Relaxed structures from a DFT study of an adlayer of SiH3 on Si/Ti-terminated Ti5Si3(0001)

They can include metastable forms and reference structures, such as a clean host or a free molecule. Learned potentials proposed many of the starting structures, and made any amorphous part.

A slab (H3Si37Ti54, net moment 1.1 μB), relaxed in rev-vdW-DF2 with the first 48 atoms held:
94
Lattice="12.894 0 0 -6.447 11.1665 0 0 0 25" pbc="T T F"
Si 6.447 0.807 6
Si 2.525 1.458 6
Si 10.369 1.458 6
Ti 0 1.858 6
Ti 4.838 2.793 6
Ti 8.056 2.793 6
Si 0 4.529 6
Si 3.922 5.18 6
Si 8.972 5.18 6
Ti 6.447 5.58 6
Ti -1.609 6.515 6
Ti 1.609 6.515 6
Si 6.447 8.251 6
Si -2.525 8.902 6
Si 2.525 8.902 6
Ti 0 9.303 6
Ti -4.838 10.237 6
Ti 4.838 10.237 6
Ti 4.298 0 7.276
Ti 8.596 0 7.276
Ti -2.149 3.722 7.276
Ti 2.149 3.722 7.276
Ti -4.298 7.444 7.276
Ti 4.298 7.444 7.276
Ti 1.609 0.929 8.552
Ti 11.285 0.929 8.552
Ti 6.447 1.864 8.552
Si 3.922 2.264 8.552
Si 8.972 2.264 8.552
Si 0 2.915 8.552
Ti 4.838 4.651 8.552
Ti 8.056 4.651 8.552
Ti 0 5.586 8.552
Si -2.525 5.987 8.552
Si 2.525 5.987 8.552
Si 6.447 6.637 8.552
Ti -1.609 8.373 8.552
Ti 1.609 8.373 8.552
Ti 6.447 9.308 8.552
Si -3.922 9.709 8.552
Si 3.922 9.709 8.552
Si 0 10.36 8.552
Ti 4.298 0 9.829
Ti 8.596 0 9.829
Ti -2.149 3.722 9.829
Ti 2.149 3.722 9.829
Ti -4.298 7.444 9.829
Ti 4.298 7.444 9.829
Ti 4.879 2.817 11.03
Ti 8.032 2.808 11.049
Si 6.447 0.774 11.109
Si 2.576 1.487 11.126
Si 10.335 1.476 11.111
Ti 0.006 1.826 11.086
Si -0.002 4.499 11.087
Si 3.893 5.197 11.11
Si 9.001 5.197 11.09
Ti 6.448 5.553 11.05
Ti -1.581 6.532 11.076
Ti 1.579 6.532 11.083
Si 6.446 8.214 11.111
Si -2.553 8.916 11.087
Si 2.552 8.918 11.091
Ti -0.001 9.269 11.084
Ti -4.863 10.259 11.084
Ti 4.866 10.254 11.083
Ti -2.138 3.729 12.538
Ti 2.126 3.753 12.541
Ti -4.288 7.449 12.538
Ti 4.278 7.449 12.544
Ti -2.131 11.132 12.541
Ti 2.141 11.146 12.544
Ti 8.01 4.624 13.437
Ti 1.602 0.924 13.478
Ti 11.287 0.93 13.474
Ti 6.453 1.857 13.542
Si 3.91 2.258 13.544
Ti 4.834 4.66 13.541
Ti -0.01 5.575 13.469
Ti -1.625 8.371 13.469
Ti 1.629 8.385 13.478
Ti 6.449 9.311 13.474
Si 8.971 2.266 13.624
Si 6.447 6.636 13.626
Si -0.001 2.879 13.69
Si -2.507 5.997 13.669
Si 2.486 6.013 13.697
Si -3.954 9.725 13.687
Si 3.957 9.729 13.686
Si 0.003 10.312 13.7
Si 6.382 3.687 15.319
H 6.258 2.121 15.523
H 4.964 4.361 15.522
H 7.104 4.104 16.565

A slab (H3Si37Ti54, net moment 0.1 μB), relaxed in rev-vdW-DF2 with the first 48 atoms held:
94
Lattice="12.894 0 0 -6.447 11.1665 0 0 0 25" pbc="T T F"
Si 6.447 0.807 6
Si 2.525 1.458 6
Si 10.369 1.458 6
Ti 0 1.858 6
Ti 4.838 2.793 6
Ti 8.056 2.793 6
Si 0 4.529 6
Si 3.922 5.18 6
Si 8.972 5.18 6
Ti 6.447 5.58 6
Ti -1.609 6.515 6
Ti 1.609 6.515 6
Si 6.447 8.251 6
Si -2.525 8.902 6
Si 2.525 8.902 6
Ti 0 9.303 6
Ti -4.838 10.237 6
Ti 4.838 10.237 6
Ti 4.298 0 7.276
Ti 8.596 0 7.276
Ti -2.149 3.722 7.276
Ti 2.149 3.722 7.276
Ti -4.298 7.444 7.276
Ti 4.298 7.444 7.276
Ti 1.609 0.929 8.552
Ti 11.285 0.929 8.552
Ti 6.447 1.864 8.552
Si 3.922 2.264 8.552
Si 8.972 2.264 8.552
Si 0 2.915 8.552
Ti 4.838 4.651 8.552
Ti 8.056 4.651 8.552
Ti 0 5.586 8.552
Si -2.525 5.987 8.552
Si 2.525 5.987 8.552
Si 6.447 6.637 8.552
Ti -1.609 8.373 8.552
Ti 1.609 8.373 8.552
Ti 6.447 9.308 8.552
Si -3.922 9.709 8.552
Si 3.922 9.709 8.552
Si 0 10.36 8.552
Ti 4.298 0 9.829
Ti 8.596 0 9.829
Ti -2.149 3.722 9.829
Ti 2.149 3.722 9.829
Ti -4.298 7.444 9.829
Ti 4.298 7.444 9.829
Ti 4.867 2.81 11.045
Ti 8.026 2.811 11.044
Ti 6.447 5.547 11.045
Si 6.447 0.775 11.102
Si 2.564 1.48 11.116
Si 10.329 1.481 11.116
Ti 0 1.827 11.084
Si 0 4.499 11.086
Si 3.894 5.196 11.103
Si 8.999 5.196 11.102
Ti -1.581 6.532 11.085
Ti 1.581 6.532 11.083
Si 6.447 8.206 11.115
Si -2.552 8.918 11.087
Si 2.551 8.917 11.086
Ti 0 9.27 11.085
Ti -4.865 10.253 11.082
Ti 4.865 10.254 11.084
Ti -2.135 3.745 12.541
Ti 2.135 3.743 12.541
Ti -4.273 7.443 12.541
Ti 4.273 7.446 12.541
Ti -2.135 11.145 12.541
Ti 2.136 11.143 12.541
Ti 1.603 0.925 13.474
Ti 11.29 0.926 13.474
Ti 6.447 1.847 13.513
Ti 4.823 4.66 13.512
Ti 8.071 4.66 13.512
Ti 0.001 5.563 13.469
Ti -1.63 8.386 13.47
Ti 1.629 8.384 13.47
Ti 6.447 9.315 13.473
Si 3.924 2.266 13.593
Si 8.97 2.266 13.591
Si 6.447 6.635 13.594
Si 0 2.878 13.686
Si -2.48 6.012 13.7
Si 2.482 6.012 13.696
Si -3.953 9.727 13.682
Si 3.954 9.727 13.686
Si 0 10.308 13.7
Si 6.447 3.722 15.211
H 6.445 2.263 15.721
H 5.184 4.447 15.727
H 7.706 4.447 15.735

A slab (H12Si40Ti54, net moment 1.2 μB), relaxed in rev-vdW-DF2 with the first 48 atoms held:
106
Lattice="12.894 0 0 -6.447 11.1665 0 0 0 25" pbc="T T F"
Si 6.447 0.807 6
Si 2.525 1.458 6
Si 10.369 1.458 6
Ti 0 1.858 6
Ti 4.838 2.793 6
Ti 8.056 2.793 6
Si 0 4.529 6
Si 3.922 5.18 6
Si 8.972 5.18 6
Ti 6.447 5.58 6
Ti -1.609 6.515 6
Ti 1.609 6.515 6
Si 6.447 8.251 6
Si -2.525 8.902 6
Si 2.525 8.902 6
Ti 0 9.303 6
Ti -4.838 10.237 6
Ti 4.838 10.237 6
Ti 4.298 0 7.276
Ti 8.596 0 7.276
Ti -2.149 3.722 7.276
Ti 2.149 3.722 7.276
Ti -4.298 7.444 7.276
Ti 4.298 7.444 7.276
Ti 1.609 0.929 8.552
Ti 11.285 0.929 8.552
Ti 6.447 1.864 8.552
Si 3.922 2.264 8.552
Si 8.972 2.264 8.552
Si 0 2.915 8.552
Ti 4.838 4.651 8.552
Ti 8.056 4.651 8.552
Ti 0 5.586 8.552
Si -2.525 5.987 8.552
Si 2.525 5.987 8.552
Si 6.447 6.637 8.552
Ti -1.609 8.373 8.552
Ti 1.609 8.373 8.552
Ti 6.447 9.308 8.552
Si -3.922 9.709 8.552
Si 3.922 9.709 8.552
Si 0 10.36 8.552
Ti 4.298 0 9.829
Ti 8.596 0 9.829
Ti -2.149 3.722 9.829
Ti 2.149 3.722 9.829
Ti -4.298 7.444 9.829
Ti 4.298 7.444 9.829
Ti -0.001 1.817 11.031
Ti 6.457 5.554 11.024
Ti -1.588 6.516 11.027
Ti 0.004 9.224 10.973
Ti 4.86 10.242 11.049
Si 2.541 1.483 11.102
Si 10.353 1.474 11.087
Ti 4.873 2.799 11.094
Ti 8.027 2.794 11.085
Si 0.007 4.476 11.149
Si 3.911 5.196 11.113
Si 9.009 5.196 11.144
Ti 1.587 6.519 11.085
Si 6.447 8.203 11.115
Si -2.557 8.914 11.108
Si 2.549 8.905 11.147
Ti -4.871 10.25 11.064
Si 6.442 0.745 11.174
Ti 4.212 0.041 12.52
Ti 8.633 0.002 12.46
Ti 10.745 3.685 12.537
Ti -4.281 7.469 12.533
Ti 2.218 3.738 12.561
Ti 4.276 7.437 12.554
Si -0.092 10.313 13.32
Ti 6.473 9.367 13.449
Ti 11.361 0.924 13.502
Ti 4.879 4.64 13.544
Ti 0.008 5.613 13.545
Ti -1.584 8.313 13.522
Ti 1.638 0.923 13.558
Si 8.985 2.265 13.642
Si 0.041 2.946 13.562
Ti 8.008 4.611 13.552
Si -2.549 5.949 13.565
Si 6.458 6.663 13.559
Si 3.978 9.72 13.599
Ti 6.499 1.728 13.665
Si 3.973 2.268 13.731
Si 2.514 6.026 13.712
Ti 1.613 8.485 13.66
Si -3.908 9.696 13.688
Si 1.81 11.046 14.933
Si 0.022 0.089 15.341
H 6.949 0.758 15.389
Si 6.435 3.783 15.396
Si -0.095 7.38 15.397
H 1.48 9.467 15.365
H 1.323 0.974 15.532
H 11.626 1 15.481
H 5.135 4.698 15.495
H 7.745 4.695 15.498
H -0.202 5.788 15.472
H -1.541 8.084 15.456
H 9.104 0.177 16.132
H 6.435 10.481 16.624
H 6.429 3.21 16.776
H 0.315 7.611 16.816

A slab (H12Si40Ti54, net moment 1.1 μB), relaxed in rev-vdW-DF2 with the first 48 atoms held:
106
Lattice="12.894 0 0 -6.447 11.1665 0 0 0 25" pbc="T T F"
Si 6.447 0.807 6
Si 2.525 1.458 6
Si 10.369 1.458 6
Ti 0 1.858 6
Ti 4.838 2.793 6
Ti 8.056 2.793 6
Si 0 4.529 6
Si 3.922 5.18 6
Si 8.972 5.18 6
Ti 6.447 5.58 6
Ti -1.609 6.515 6
Ti 1.609 6.515 6
Si 6.447 8.251 6
Si -2.525 8.902 6
Si 2.525 8.902 6
Ti 0 9.303 6
Ti -4.838 10.237 6
Ti 4.838 10.237 6
Ti 4.298 0 7.276
Ti 8.596 0 7.276
Ti -2.149 3.722 7.276
Ti 2.149 3.722 7.276
Ti -4.298 7.444 7.276
Ti 4.298 7.444 7.276
Ti 1.609 0.929 8.552
Ti 11.285 0.929 8.552
Ti 6.447 1.864 8.552
Si 3.922 2.264 8.552
Si 8.972 2.264 8.552
Si 0 2.915 8.552
Ti 4.838 4.651 8.552
Ti 8.056 4.651 8.552
Ti 0 5.586 8.552
Si -2.525 5.987 8.552
Si 2.525 5.987 8.552
Si 6.447 6.637 8.552
Ti -1.609 8.373 8.552
Ti 1.609 8.373 8.552
Ti 6.447 9.308 8.552
Si -3.922 9.709 8.552
Si 3.922 9.709 8.552
Si 0 10.36 8.552
Ti 4.298 0 9.829
Ti 8.596 0 9.829
Ti -2.149 3.722 9.829
Ti 2.149 3.722 9.829
Ti -4.298 7.444 9.829
Ti 4.298 7.444 9.829
Ti 0.009 1.839 11.049
Ti 4.869 2.796 11.029
Ti -1.541 6.559 10.976
Ti -0.002 9.284 11.028
Ti 4.854 10.244 11.048
Si 6.458 0.765 11.145
Si 2.567 1.483 11.142
Si 10.345 1.464 11.068
Ti 8.041 2.821 11.077
Si 0.013 4.509 11.149
Si 3.908 5.182 11.116
Ti 6.465 5.545 11.095
Ti 1.597 6.523 11.083
Si 6.432 8.222 11.102
Si -2.571 8.937 11.127
Si 2.555 8.909 11.13
Ti -4.89 10.272 11.053
Si 9.028 5.213 11.172
Ti -2.121 3.69 12.454
Ti 8.509 7.481 12.513
Ti -2.146 11.164 12.53
Ti 2.198 11.154 12.537
Ti 2.156 3.749 12.557
Ti 4.313 7.389 12.569
Si -2.527 6.089 13.326
Ti 11.426 0.802 13.364
Ti 4.876 4.628 13.547
Ti -1.544 8.384 13.535
Ti 1.592 8.352 13.532
Ti 1.634 0.92 13.581
Ti 6.492 1.927 13.552
Si 9.014 2.228 13.613
Si 3.932 2.256 13.575
Si 0.021 2.861 13.595
Ti 6.449 9.281 13.562
Si -3.895 9.695 13.598
Si 0.025 10.398 13.565
Ti 8.215 4.655 13.665
Ti -0.094 5.523 13.666
Si 2.487 5.978 13.714
Si 6.471 6.586 13.735
Si 3.925 9.666 13.653
Si -2.204 4.052 14.929
Si 6.396 3.695 15.398
H 9.284 4.739 15.399
H -1.026 5.125 15.379
Si 0.026 7.566 15.396
Si -6.374 11.094 15.353
H 1.495 0.6 15.549
H 6.268 2.104 15.499
H 4.957 4.367 15.496
H 1.355 8.447 15.465
H -1.305 8.464 15.469
H 6.653 9.525 15.538
H 10.861 3.122 16.095
H 12.268 0.33 16.615
H 6.887 3.992 16.779
H 0.037 7.077 16.809

A slab (H12Si40Ti54, net moment 1.3 μB), relaxed in rev-vdW-DF2 with the first 48 atoms held:
106
Lattice="12.894 0 0 -6.447 11.1665 0 0 0 25" pbc="T T F"
Si 6.447 0.807 6
Si 2.525 1.458 6
Si 10.369 1.458 6
Ti 0 1.858 6
Ti 4.838 2.793 6
Ti 8.056 2.793 6
Si 0 4.529 6
Si 3.922 5.18 6
Si 8.972 5.18 6
Ti 6.447 5.58 6
Ti -1.609 6.515 6
Ti 1.609 6.515 6
Si 6.447 8.251 6
Si -2.525 8.902 6
Si 2.525 8.902 6
Ti 0 9.303 6
Ti -4.838 10.237 6
Ti 4.838 10.237 6
Ti 4.298 0 7.276
Ti 8.596 0 7.276
Ti -2.149 3.722 7.276
Ti 2.149 3.722 7.276
Ti -4.298 7.444 7.276
Ti 4.298 7.444 7.276
Ti 1.609 0.929 8.552
Ti 11.285 0.929 8.552
Ti 6.447 1.864 8.552
Si 3.922 2.264 8.552
Si 8.972 2.264 8.552
Si 0 2.915 8.552
Ti 4.838 4.651 8.552
Ti 8.056 4.651 8.552
Ti 0 5.586 8.552
Si -2.525 5.987 8.552
Si 2.525 5.987 8.552
Si 6.447 6.637 8.552
Ti -1.609 8.373 8.552
Ti 1.609 8.373 8.552
Ti 6.447 9.308 8.552
Si -3.922 9.709 8.552
Si 3.922 9.709 8.552
Si 0 10.36 8.552
Ti 4.298 0 9.829
Ti 8.596 0 9.829
Ti -2.149 3.722 9.829
Ti 2.149 3.722 9.829
Ti -4.298 7.444 9.829
Ti 4.298 7.444 9.829
Ti 0.006 1.839 11.021
Ti 4.866 2.801 11.049
Ti 6.455 5.544 11.021
Ti -1.581 6.523 11.047
Ti 4.905 10.268 10.976
Si 6.439 0.765 11.093
Si 2.559 1.476 11.129
Si 10.344 1.486 11.111
Ti 8.023 2.81 11.068
Si 0.009 4.485 11.127
Si 3.907 5.184 11.081
Si 9.004 5.199 11.127
Ti 1.596 6.539 11.091
Si -2.544 8.913 11.092
Ti 0.013 9.26 11.07
Ti -4.855 10.251 11.082
Si 6.46 8.212 11.16
Si 2.576 8.94 11.217
Ti 8.548 0.067 12.523
Ti 2.2 3.748 12.543
Ti 10.729 3.72 12.54
Ti 4.311 7.407 12.469
Ti -4.26 7.467 12.55
Ti -2.154 11.123 12.552
Si 3.934 9.808 13.326
Ti 0.027 5.71 13.438
Ti 1.593 0.924 13.53
Ti 11.355 0.951 13.527
Ti 6.461 1.898 13.453
Si 0.025 2.977 13.547
Ti 4.887 4.573 13.499
Si 6.479 6.601 13.501
Ti -1.604 8.354 13.507
Si 3.931 2.226 13.643
Ti 8.078 4.632 13.564
Si -2.508 5.975 13.643
Ti 6.379 9.273 13.637
Si 0.02 10.338 13.629
Si 8.99 2.263 13.693
Si 2.54 5.985 13.683
Si -3.959 9.71 13.71
Ti 1.792 8.427 13.908
Si 4.367 7.8 14.937
Si 6.453 3.767 15.343
Si 0.031 0.13 15.389
Si -0.139 7.476 15.394
H 5.539 8.891 15.353
H 1.353 1.023 15.461
H 11.589 1.026 15.459
H 5.14 4.638 15.484
H 7.74 4.671 15.54
H -1.41 8.406 15.495
H 3.035 8.568 15.454
H 1.077 8.421 15.733
H 4.557 6.916 16.13
H 6.439 2.983 16.62
H -0.232 6.674 16.658
H 6.485 10.82 16.806

A slab (H12Si40Ti54, net moment 1.3 μB), relaxed in rev-vdW-DF2 with the first 48 atoms held:
106
Lattice="12.894 0 0 -6.447 11.1665 0 0 0 25" pbc="T T F"
Si 6.447 0.807 6
Si 2.525 1.458 6
Si 10.369 1.458 6
Ti 0 1.858 6
Ti 4.838 2.793 6
Ti 8.056 2.793 6
Si 0 4.529 6
Si 3.922 5.18 6
Si 8.972 5.18 6
Ti 6.447 5.58 6
Ti -1.609 6.515 6
Ti 1.609 6.515 6
Si 6.447 8.251 6
Si -2.525 8.902 6
Si 2.525 8.902 6
Ti 0 9.303 6
Ti -4.838 10.237 6
Ti 4.838 10.237 6
Ti 4.298 0 7.276
Ti 8.596 0 7.276
Ti -2.149 3.722 7.276
Ti 2.149 3.722 7.276
Ti -4.298 7.444 7.276
Ti 4.298 7.444 7.276
Ti 1.609 0.929 8.552
Ti 11.285 0.929 8.552
Ti 6.447 1.864 8.552
Si 3.922 2.264 8.552
Si 8.972 2.264 8.552
Si 0 2.915 8.552
Ti 4.838 4.651 8.552
Ti 8.056 4.651 8.552
Ti 0 5.586 8.552
Si -2.525 5.987 8.552
Si 2.525 5.987 8.552
Si 6.447 6.637 8.552
Ti -1.609 8.373 8.552
Ti 1.609 8.373 8.552
Ti 6.447 9.308 8.552
Si -3.922 9.709 8.552
Si 3.922 9.709 8.552
Si 0 10.36 8.552
Ti 4.298 0 9.829
Ti 8.596 0 9.829
Ti -2.149 3.722 9.829
Ti 2.149 3.722 9.829
Ti -4.298 7.444 9.829
Ti 4.298 7.444 9.829
Ti -0.002 1.827 11.029
Ti 8.047 2.8 11.043
Ti 6.458 5.507 10.993
Ti -1.558 6.539 11.047
Si 6.436 0.772 11.101
Si 2.553 1.483 11.135
Si 10.341 1.464 11.123
Ti 4.871 2.809 11.072
Si -0.001 4.476 11.146
Si 9.028 5.203 11.117
Ti 1.591 6.515 11.06
Si -2.551 8.926 11.102
Si 2.539 8.923 11.073
Ti -0.008 9.28 11.053
Ti 4.871 10.238 11.056
Ti -4.876 10.251 11.093
Si 3.902 5.182 11.179
Si 6.445 8.193 11.165
Ti 10.73 3.7 12.534
Ti -4.246 7.495 12.513
Ti 4.249 7.451 12.455
Ti 2.105 11.159 12.529
Ti 4.264 0 12.559
Ti 2.166 3.729 12.562
Ti 7.938 4.55 13.425
Si 6.507 6.606 13.365
Ti 1.453 8.329 13.382
Ti 11.323 0.874 13.531
Ti 6.467 1.851 13.491
Ti 1.581 0.913 13.565
Si 8.987 2.235 13.642
Si 3.938 2.299 13.619
Si -0.006 2.917 13.57
Ti -0.039 5.575 13.576
Si -2.579 5.953 13.578
Si 2.466 6.008 13.618
Ti -1.641 8.372 13.553
Ti 6.364 9.2 13.643
Si 3.865 9.72 13.567
Si -3.978 9.712 13.723
Si -0.034 10.359 13.662
Ti 4.815 4.788 13.882
Si 4.568 7.482 14.937
Si -0.104 7.421 15.346
Si -0.015 0.073 15.395
Si 6.503 3.523 15.408
H 5.886 8.326 15.391
H 1.288 0.982 15.507
H 11.563 0.98 15.478
H 6.324 1.961 15.474
H -0.236 5.853 15.542
H 4.917 6.014 15.47
H -1.528 8.088 15.53
H 5.041 4.055 15.7
H 3.647 7.875 16.059
H 0.594 7.823 16.61
H 7.196 3.822 16.703
H 6.426 10.681 16.782

A slab (H15Si41Ti54, net moment 1.1 μB), relaxed in rev-vdW-DF2 with the first 48 atoms held:
110
Lattice="12.894 0 0 -6.447 11.1665 0 0 0 25" pbc="T T F"
Si 6.447 0.807 6
Si 2.525 1.458 6
Si 10.369 1.458 6
Ti 0 1.858 6
Ti 4.838 2.793 6
Ti 8.056 2.793 6
Si 0 4.529 6
Si 3.922 5.18 6
Si 8.972 5.18 6
Ti 6.447 5.58 6
Ti -1.609 6.515 6
Ti 1.609 6.515 6
Si 6.447 8.251 6
Si -2.525 8.902 6
Si 2.525 8.902 6
Ti 0 9.303 6
Ti -4.838 10.237 6
Ti 4.838 10.237 6
Ti 4.298 0 7.276
Ti 8.596 0 7.276
Ti -2.149 3.722 7.276
Ti 2.149 3.722 7.276
Ti -4.298 7.444 7.276
Ti 4.298 7.444 7.276
Ti 1.609 0.929 8.552
Ti 11.285 0.929 8.552
Ti 6.447 1.864 8.552
Si 3.922 2.264 8.552
Si 8.972 2.264 8.552
Si 0 2.915 8.552
Ti 4.838 4.651 8.552
Ti 8.056 4.651 8.552
Ti 0 5.586 8.552
Si -2.525 5.987 8.552
Si 2.525 5.987 8.552
Si 6.447 6.637 8.552
Ti -1.609 8.373 8.552
Ti 1.609 8.373 8.552
Ti 6.447 9.308 8.552
Si -3.922 9.709 8.552
Si 3.922 9.709 8.552
Si 0 10.36 8.552
Ti 4.298 0 9.829
Ti 8.596 0 9.829
Ti -2.149 3.722 9.829
Ti 2.149 3.722 9.829
Ti -4.298 7.444 9.829
Ti 4.298 7.444 9.829
Ti 8.039 2.821 11.021
Ti 1.548 6.563 10.967
Ti -4.896 10.275 10.97
Ti 4.834 10.253 11.017
Si 6.456 0.808 11.07
Si 2.545 1.47 11.127
Ti -0.01 1.82 11.102
Ti 4.855 2.831 11.077
Si -0.004 4.504 11.077
Si 9.008 5.2 11.133
Ti 6.432 5.546 11.097
Ti -1.594 6.544 11.058
Si 6.445 8.228 11.076
Ti -0.017 9.289 11.127
Si 10.32 1.488 11.158
Si 3.861 5.211 11.177
Si -2.576 8.937 11.225
Si 2.537 8.931 11.172
Ti 4.354 0.072 12.481
Ti 2.094 3.644 12.526
Ti -2.076 3.754 12.549
Ti 8.55 7.403 12.524
Ti 4.326 7.472 12.458
Ti 8.514 0.017 12.553
Si 2.449 5.944 13.3
Si -3.974 9.701 13.317
Ti 6.482 1.981 13.494
Si 9.017 2.293 13.54
Ti -0.024 5.625 13.491
Ti 6.438 9.454 13.471
Si 3.895 9.748 13.499
Ti 1.712 0.915 13.647
Ti 11.307 0.941 13.567
Si 3.97 2.369 13.631
Ti 8 4.668 13.56
Si -2.544 6.02 13.608
Ti 4.747 4.801 13.68
Si 6.445 6.689 13.671
Ti 1.636 8.306 13.664
Si 0.014 10.334 13.733
Si 0.017 2.901 13.761
Ti -1.739 8.505 13.892
Si 3.992 7.228 14.926
Si -2.454 11.066 14.949
H 2.455 7.718 15.349
H 2.451 0.365 15.362
H 6.658 2.112 15.443
Si 6.507 3.698 15.391
H -0.195 5.689 15.429
H 4.111 5.663 15.399
H -2.479 9.514 15.433
H 6.304 9.543 15.406
Si 6.384 11.151 15.396
H 11.387 0.662 15.488
H 7.944 4.389 15.506
Si -0.024 7.278 15.458
H -1.482 7.855 15.679
H 4.643 7.832 16.131
H 4.658 0.474 16.163
H 0.321 0.183 16.827
H 6.01 3.934 16.783
H 0.435 7.424 16.876

A slab (H15Si41Ti54, net moment 1.1 μB), relaxed in rev-vdW-DF2 with the first 48 atoms held:
110
Lattice="12.894 0 0 -6.447 11.1665 0 0 0 25" pbc="T T F"
Si 6.447 0.807 6
Si 2.525 1.458 6
Si 10.369 1.458 6
Ti 0 1.858 6
Ti 4.838 2.793 6
Ti 8.056 2.793 6
Si 0 4.529 6
Si 3.922 5.18 6
Si 8.972 5.18 6
Ti 6.447 5.58 6
Ti -1.609 6.515 6
Ti 1.609 6.515 6
Si 6.447 8.251 6
Si -2.525 8.902 6
Si 2.525 8.902 6
Ti 0 9.303 6
Ti -4.838 10.237 6
Ti 4.838 10.237 6
Ti 4.298 0 7.276
Ti 8.596 0 7.276
Ti -2.149 3.722 7.276
Ti 2.149 3.722 7.276
Ti -4.298 7.444 7.276
Ti 4.298 7.444 7.276
Ti 1.609 0.929 8.552
Ti 11.285 0.929 8.552
Ti 6.447 1.864 8.552
Si 3.922 2.264 8.552
Si 8.972 2.264 8.552
Si 0 2.915 8.552
Ti 4.838 4.651 8.552
Ti 8.056 4.651 8.552
Ti 0 5.586 8.552
Si -2.525 5.987 8.552
Si 2.525 5.987 8.552
Si 6.447 6.637 8.552
Ti -1.609 8.373 8.552
Ti 1.609 8.373 8.552
Ti 6.447 9.308 8.552
Si -3.922 9.709 8.552
Si 3.922 9.709 8.552
Si 0 10.36 8.552
Ti 4.298 0 9.829
Ti 8.596 0 9.829
Ti -2.149 3.722 9.829
Ti 2.149 3.722 9.829
Ti -4.298 7.444 9.829
Ti 4.298 7.444 9.829
Ti 0.005 1.849 11.02
Ti 6.462 5.551 11.01
Ti -1.591 6.513 11.025
Ti 0.018 9.225 10.994
Ti 4.908 10.26 10.969
Si 2.547 1.485 11.119
Si 10.357 1.48 11.079
Ti 4.873 2.79 11.078
Ti 8.019 2.792 11.099
Si 3.919 5.179 11.075
Ti 1.603 6.537 11.108
Si -2.549 8.903 11.091
Ti -4.871 10.257 11.102
Si 6.431 0.736 11.168
Si 0.014 4.492 11.156
Si 9.012 5.195 11.153
Si 6.46 8.207 11.166
Si 2.579 8.931 11.215
Ti 8.595 0.044 12.475
Ti 10.75 3.683 12.534
Ti 4.309 7.398 12.473
Ti -4.26 7.489 12.549
Ti -2.255 11.142 12.531
Ti 2.231 3.772 12.562
Si 3.978 9.796 13.313
Si -0.08 10.307 13.336
Ti 1.611 0.918 13.545
Ti 11.452 0.927 13.47
Ti 4.92 4.561 13.499
Ti 0.024 5.668 13.547
Si 6.492 6.588 13.483
Ti -1.569 8.303 13.523
Ti 6.49 1.751 13.641
Si 0.055 2.984 13.556
Ti 8.04 4.584 13.573
Si -2.539 5.943 13.562
Si 3.953 2.23 13.693
Si 9.019 2.256 13.675
Si 2.532 6.04 13.698
Ti 6.383 9.237 13.67
Si -3.958 9.69 13.765
Ti 1.746 8.569 13.921
Si 8.192 0.019 14.973
Si 4.328 7.779 14.953
Si 0.039 0.123 15.391
H 6.886 0.86 15.409
H 11.596 1.02 15.406
Si 6.434 3.759 15.401
H 5.122 4.651 15.45
Si -0.092 7.402 15.449
H 5.521 8.851 15.381
H 1.281 9.662 15.45
H 1.373 1.003 15.472
H 7.742 4.671 15.513
H -0.185 5.803 15.474
H -1.534 8.112 15.458
H 2.979 8.478 15.496
H 9.075 0.315 16.149
H 4.528 6.876 16.131
H 6.406 3.218 16.794
H 6.463 10.838 16.816
H 0.224 7.581 16.901
